Relaxed structures from a DFT study of CH3F adsorbed on bare W(110)

They can include metastable forms and reference structures, such as a clean host or a free molecule. Learned potentials proposed many of the starting structures, and made any amorphous part.

A slab (CFH3W64), relaxed in r2SCAN+rVV10 with the first 32 atoms held:
69
Lattice="10.9511 0 0 -3.6504 10.3248 0 0 0 24" pbc="T T F"
W 0.913 1.291 5
W 3.65 1.291 5
W 6.388 1.291 5
W 9.126 1.291 5
W 0 3.872 5
W 2.738 3.872 5
W 5.476 3.872 5
W 8.213 3.872 5
W -0.913 6.453 5
W 1.825 6.453 5
W 4.563 6.453 5
W 7.301 6.453 5
W -1.825 9.034 5
W 0.913 9.034 5
W 3.65 9.034 5
W 6.388 9.034 5
W 0 0 7.235
W 2.738 0 7.235
W 5.476 0 7.235
W 8.213 0 7.235
W -0.913 2.581 7.235
W 1.825 2.581 7.235
W 4.563 2.581 7.235
W 7.301 2.581 7.235
W -1.825 5.162 7.235
W 0.913 5.162 7.235
W 3.65 5.162 7.235
W 6.388 5.162 7.235
W -2.738 7.744 7.235
W 0 7.744 7.235
W 2.738 7.744 7.235
W 5.476 7.744 7.235
W 0.913 1.29 9.479
W 3.65 1.29 9.476
W 6.388 1.291 9.477
W 9.125 1.289 9.479
W 0 3.872 9.479
W 2.738 3.87 9.475
W 5.477 3.872 9.475
W 8.213 3.872 9.48
W -0.914 6.453 9.477
W 1.827 6.455 9.48
W 4.556 6.459 9.481
W 7.3 6.452 9.476
W -1.825 9.035 9.475
W 0.92 9.03 9.482
W 3.649 9.032 9.481
W 6.39 9.035 9.476
W 0.004 0.002 11.642
W 5.477 0.014 11.628
W 8.221 0.01 11.634
W -0.911 2.583 11.648
W 1.826 2.579 11.643
W 4.564 2.582 11.642
W 7.302 2.586 11.642
W 3.648 5.147 11.624
W 0.905 5.152 11.635
W 6.385 5.164 11.644
W 9.123 5.162 11.644
W -2.738 7.744 11.641
W -0.012 7.735 11.627
W 5.489 7.749 11.627
W -0.91 10.323 11.642
W 2.737 7.741 11.711
F 2.783 7.827 14.058
H 3.498 6.053 14.752
H 1.711 6.258 14.786
C 2.674 6.731 14.966
H 2.745 7.163 15.961

A slab (CFH3W64), relaxed in r2SCAN+rVV10 with the first 32 atoms held:
69
Lattice="10.9511 0 0 -3.6504 10.3248 0 0 0 24" pbc="T T F"
W 0.913 1.291 5
W 3.65 1.291 5
W 6.388 1.291 5
W 9.126 1.291 5
W 0 3.872 5
W 2.738 3.872 5
W 5.476 3.872 5
W 8.213 3.872 5
W -0.913 6.453 5
W 1.825 6.453 5
W 4.563 6.453 5
W 7.301 6.453 5
W -1.825 9.034 5
W 0.913 9.034 5
W 3.65 9.034 5
W 6.388 9.034 5
W 0 0 7.235
W 2.738 0 7.235
W 5.476 0 7.235
W 8.213 0 7.235
W -0.913 2.581 7.235
W 1.825 2.581 7.235
W 4.563 2.581 7.235
W 7.301 2.581 7.235
W -1.825 5.162 7.235
W 0.913 5.162 7.235
W 3.65 5.162 7.235
W 6.388 5.162 7.235
W -2.738 7.744 7.235
W 0 7.744 7.235
W 2.738 7.744 7.235
W 5.476 7.744 7.235
W 0.913 1.292 9.479
W 3.651 1.29 9.476
W 6.389 1.291 9.476
W 9.126 1.291 9.48
W -0.001 3.872 9.477
W 2.739 3.874 9.481
W 5.468 3.876 9.481
W 8.213 3.871 9.475
W 1.832 6.447 9.481
W -0.912 6.454 9.476
W 4.561 6.451 9.48
W 7.302 6.453 9.476
W -1.825 9.034 9.48
W 0.912 9.034 9.475
W 3.65 9.036 9.476
W 6.388 9.034 9.479
W 5.475 0 11.642
W 8.213 0.003 11.644
W 1.818 2.571 11.634
W 4.562 2.567 11.628
W 7.299 2.584 11.643
W 10.034 2.579 11.642
W -1.825 5.162 11.642
W 0.9 5.157 11.628
W 6.401 5.17 11.624
W -2.735 7.744 11.643
W 0.003 7.742 11.643
W 2.741 7.758 11.624
W 5.482 7.753 11.636
W -0.914 10.32 11.642
W 7.3 10.323 11.648
W 3.652 5.165 11.711
F 3.587 5.072 14.057
H 5.34 5.805 14.787
H 3.943 6.934 14.8
C 4.275 5.913 14.982
H 3.997 5.557 15.97

A slab (CFH3W64), relaxed in r2SCAN+rVV10 with the first 32 atoms held:
69
Lattice="10.9511 0 0 -3.6504 10.3248 0 0 0 24" pbc="T T F"
W 0.913 1.291 5
W 3.65 1.291 5
W 6.388 1.291 5
W 9.126 1.291 5
W 0 3.872 5
W 2.738 3.872 5
W 5.476 3.872 5
W 8.213 3.872 5
W -0.913 6.453 5
W 1.825 6.453 5
W 4.563 6.453 5
W 7.301 6.453 5
W -1.825 9.034 5
W 0.913 9.034 5
W 3.65 9.034 5
W 6.388 9.034 5
W 0 0 7.235
W 2.738 0 7.235
W 5.476 0 7.235
W 8.213 0 7.235
W -0.913 2.581 7.235
W 1.825 2.581 7.235
W 4.563 2.581 7.235
W 7.301 2.581 7.235
W -1.825 5.162 7.235
W 0.913 5.162 7.235
W 3.65 5.162 7.235
W 6.388 5.162 7.235
W -2.738 7.744 7.235
W 0 7.744 7.235
W 2.738 7.744 7.235
W 5.476 7.744 7.235
W 0.911 1.29 9.476
W 3.652 1.292 9.481
W 6.381 1.295 9.482
W 9.125 1.29 9.475
W 0 3.872 9.476
W 2.745 3.866 9.48
W 5.474 3.869 9.48
W 8.214 3.872 9.477
W -0.912 6.453 9.48
W 1.824 6.453 9.475
W 4.563 6.455 9.475
W 7.301 6.452 9.479
W -1.824 9.035 9.479
W 0.913 9.033 9.477
W 3.651 9.035 9.475
W 6.388 9.034 9.479
W 8.211 0.001 11.642
W -0.912 2.582 11.641
W 1.813 2.575 11.627
W 7.314 2.588 11.627
W -1.822 5.164 11.645
W 0.915 5.16 11.643
W 3.654 5.176 11.625
W 6.397 5.173 11.634
W -0.001 7.739 11.642
W 2.737 7.742 11.641
W 5.474 7.745 11.643
W 8.212 7.742 11.648
W -0.919 10.315 11.635
W 1.824 10.31 11.628
W 7.297 10.324 11.641
W 4.56 2.584 11.709
F 4.598 2.491 14.064
H 4.974 4.383 14.714
H 3.271 3.823 14.838
C 4.316 3.555 14.972
H 4.517 3.16 15.965

A slab (CFH3W64), relaxed in r2SCAN+rVV10 with the first 32 atoms held:
69
Lattice="10.9511 0 0 -3.6504 10.3248 0 0 0 24" pbc="T T F"
W 0.913 1.291 5
W 3.65 1.291 5
W 6.388 1.291 5
W 9.126 1.291 5
W 0 3.872 5
W 2.738 3.872 5
W 5.476 3.872 5
W 8.213 3.872 5
W -0.913 6.453 5
W 1.825 6.453 5
W 4.563 6.453 5
W 7.301 6.453 5
W -1.825 9.034 5
W 0.913 9.034 5
W 3.65 9.034 5
W 6.388 9.034 5
W 0 0 7.235
W 2.738 0 7.235
W 5.476 0 7.235
W 8.213 0 7.235
W -0.913 2.581 7.235
W 1.825 2.581 7.235
W 4.563 2.581 7.235
W 7.301 2.581 7.235
W -1.825 5.162 7.235
W 0.913 5.162 7.235
W 3.65 5.162 7.235
W 6.388 5.162 7.235
W -2.738 7.744 7.235
W 0 7.744 7.235
W 2.738 7.744 7.235
W 5.476 7.744 7.235
W 0.919 1.285 9.481
W 3.649 1.288 9.48
W 6.39 1.291 9.475
W 9.127 1.291 9.476
W -0.001 3.871 9.475
W 2.737 3.873 9.477
W 5.475 3.871 9.479
W 8.214 3.872 9.48
W -0.912 6.452 9.476
W 1.826 6.454 9.476
W 4.563 6.453 9.48
W 7.302 6.454 9.479
W -1.824 9.036 9.481
W 0.905 9.039 9.481
W 3.651 9.033 9.475
W 6.387 9.034 9.477
W 5.489 0.008 11.624
W 8.213 -0.001 11.642
W -0.91 2.58 11.642
W 1.829 2.595 11.627
W 4.57 2.591 11.635
W 7.303 2.581 11.643
W 0.912 5.163 11.642
W 3.65 5.165 11.644
W 6.387 5.16 11.648
W 9.125 5.158 11.642
W -0.001 7.729 11.627
W 2.736 7.746 11.644
W 5.471 7.741 11.642
W 8.206 7.733 11.634
W 7.288 10.319 11.628
W 2.74 0.002 11.711
F -0.978 10.249 14.059
H 3.669 1.545 14.78
H 0.926 10.317 14.776
C 3.62 0.475 14.972
H 3.241 0.248 15.965

A slab (CFH3W64), relaxed in rev-vdW-DF2 with the first 32 atoms held:
69
Lattice="10.9873 0 0 -3.6624 10.3589 0 0 0 24.0792" pbc="T T F"
W 0.916 1.295 5.016
W 3.662 1.295 5.016
W 6.409 1.295 5.016
W 9.156 1.295 5.016
W 0 3.885 5.016
W 2.747 3.885 5.016
W 5.494 3.885 5.016
W 8.24 3.885 5.016
W -0.916 6.474 5.016
W 1.831 6.474 5.016
W 4.578 6.474 5.016
W 7.325 6.474 5.016
W -1.831 9.064 5.016
W 0.916 9.064 5.016
W 3.662 9.064 5.016
W 6.409 9.064 5.016
W 0 0 7.259
W 2.747 0 7.259
W 5.494 0 7.259
W 8.24 0 7.259
W -0.916 2.59 7.259
W 1.831 2.59 7.259
W 4.578 2.59 7.259
W 7.325 2.59 7.259
W -1.831 5.179 7.259
W 0.916 5.179 7.259
W 3.662 5.179 7.259
W 6.409 5.179 7.259
W -2.747 7.77 7.259
W 0 7.77 7.259
W 2.747 7.77 7.259
W 5.494 7.77 7.259
W 0.922 1.29 9.507
W 3.66 1.292 9.508
W 6.411 1.295 9.504
W 9.156 1.295 9.503
W -0.001 3.884 9.502
W 2.747 3.886 9.502
W 5.493 3.883 9.505
W 8.241 3.885 9.506
W -0.916 6.473 9.504
W 1.832 6.475 9.502
W 4.578 6.474 9.506
W 7.326 6.476 9.506
W -1.829 9.067 9.509
W 0.909 9.068 9.508
W 3.662 9.063 9.502
W 6.408 9.063 9.504
W 2.748 0.002 11.731
W 5.505 0.008 11.66
W 8.241 0 11.673
W -0.913 2.589 11.675
W 1.834 2.603 11.658
W 4.585 2.599 11.67
W 7.328 2.59 11.676
W 0.915 5.179 11.673
W 3.662 5.181 11.675
W 6.408 5.178 11.679
W 9.155 5.175 11.674
W -0.001 7.756 11.661
W 2.745 7.771 11.673
W 5.49 7.767 11.674
W 8.233 7.758 11.668
W 7.313 10.353 11.661
F -0.966 10.243 14.144
H 4.014 1.29 14.845
H 2.26 1.74 14.896
C 2.996 0.944 15.063
H 2.912 0.507 16.064

A slab (CFH3W64), relaxed in vdW-DF2 with the first 32 atoms held:
69
Lattice="11.2424 0 0 -3.7475 10.5994 0 0 0 24.6384" pbc="T T F"
W 0.937 1.325 5.133
W 3.747 1.325 5.133
W 6.558 1.325 5.133
W 9.369 1.325 5.133
W 0 3.975 5.133
W 2.811 3.975 5.133
W 5.622 3.975 5.133
W 8.431 3.975 5.133
W -0.937 6.625 5.133
W 1.873 6.625 5.133
W 4.684 6.625 5.133
W 7.495 6.625 5.133
W -1.874 9.274 5.133
W 0.937 9.274 5.133
W 3.747 9.274 5.133
W 6.558 9.274 5.133
W 0 0 7.427
W 2.811 0 7.427
W 5.622 0 7.427
W 8.431 0 7.427
W -0.937 2.65 7.427
W 1.873 2.65 7.427
W 4.684 2.65 7.427
W 7.495 2.65 7.427
W -1.874 5.299 7.427
W 0.937 5.299 7.427
W 3.747 5.299 7.427
W 6.558 5.299 7.427
W -2.811 7.95 7.427
W 0 7.95 7.427
W 2.811 7.95 7.427
W 5.622 7.95 7.427
W 0.942 1.32 9.731
W 3.745 1.321 9.734
W 6.559 1.325 9.728
W 9.369 1.326 9.727
W -0.001 3.974 9.727
W 2.811 3.976 9.728
W 5.62 3.974 9.73
W 8.432 3.975 9.731
W -0.937 6.624 9.728
W 1.874 6.625 9.727
W 4.685 6.625 9.73
W 7.496 6.626 9.731
W -1.872 9.278 9.734
W 0.931 9.278 9.731
W 3.748 9.273 9.727
W 6.557 9.274 9.728
W 5.634 0.008 11.935
W 8.432 -0.001 11.949
W 1.877 2.664 11.936
W 4.691 2.66 11.947
W 0.936 5.299 11.949
W -0.001 7.935 11.938
W 8.424 7.938 11.944
W 2.808 7.952 11.95
W 7.482 10.594 11.938
W 2.812 0.002 11.999
W -0.934 2.649 11.95
W 7.497 2.65 11.952
W 3.747 5.302 11.951
W 6.557 5.298 11.956
W 9.367 5.295 11.95
W 5.617 7.947 11.95
F -1.024 10.459 14.556
H 4.407 0.737 15.354
H 2.911 1.736 15.383
C 3.336 0.748 15.54
H 3.08 0.336 16.511

A slab (CFH3W64), relaxed in RPBE with the first 32 atoms held:
69
Lattice="11.0749 0 0 -3.6916 10.4415 0 0 0 24.2712" pbc="T T F"
W 0.923 1.306 5.057
W 3.691 1.306 5.057
W 6.46 1.306 5.057
W 9.229 1.306 5.057
W 0 3.916 5.057
W 2.769 3.916 5.057
W 5.538 3.916 5.057
W 8.306 3.916 5.057
W -0.923 6.526 5.057
W 1.846 6.526 5.057
W 4.615 6.526 5.057
W 7.383 6.526 5.057
W -1.846 9.136 5.057
W 0.923 9.136 5.057
W 3.691 9.136 5.057
W 6.46 9.136 5.057
W 0 0 7.317
W 2.769 0 7.317
W 5.538 0 7.317
W 8.306 0 7.317
W -0.923 2.61 7.317
W 1.846 2.61 7.317
W 4.615 2.61 7.317
W 7.384 2.61 7.317
W -1.846 5.22 7.317
W 0.923 5.22 7.317
W 3.691 5.22 7.317
W 6.46 5.22 7.317
W -2.769 7.831 7.317
W 0 7.831 7.317
W 2.769 7.831 7.317
W 5.538 7.831 7.317
W 0.923 1.305 9.584
W 3.691 1.304 9.585
W 6.46 1.305 9.584
W 9.229 1.305 9.584
W 0 3.916 9.584
W 2.769 3.915 9.584
W 5.537 3.915 9.585
W 8.306 3.916 9.584
W -0.923 6.526 9.584
W 1.846 6.526 9.584
W 4.615 6.526 9.584
W 7.384 6.526 9.585
W -1.845 9.137 9.585
W 0.923 9.136 9.584
W 3.692 9.136 9.584
W 6.46 9.136 9.584
W -0.001 0 11.765
W 2.769 0.001 11.769
W 5.539 0.001 11.764
W 8.306 0 11.766
W -0.923 2.61 11.766
W 1.846 2.612 11.765
W 4.615 2.612 11.766
W 7.383 2.61 11.767
W -1.846 5.22 11.766
W 0.923 5.221 11.766
W 3.691 5.221 11.767
W 6.46 5.22 11.767
W 0 7.83 11.765
W 2.769 7.831 11.766
W 5.537 7.83 11.766
W 8.305 7.83 11.765
F -0.979 10.296 15.873
H 3.276 1.778 16.278
H 4.554 0.519 16.46
C 3.493 0.756 16.621
H 3.234 0.646 17.683
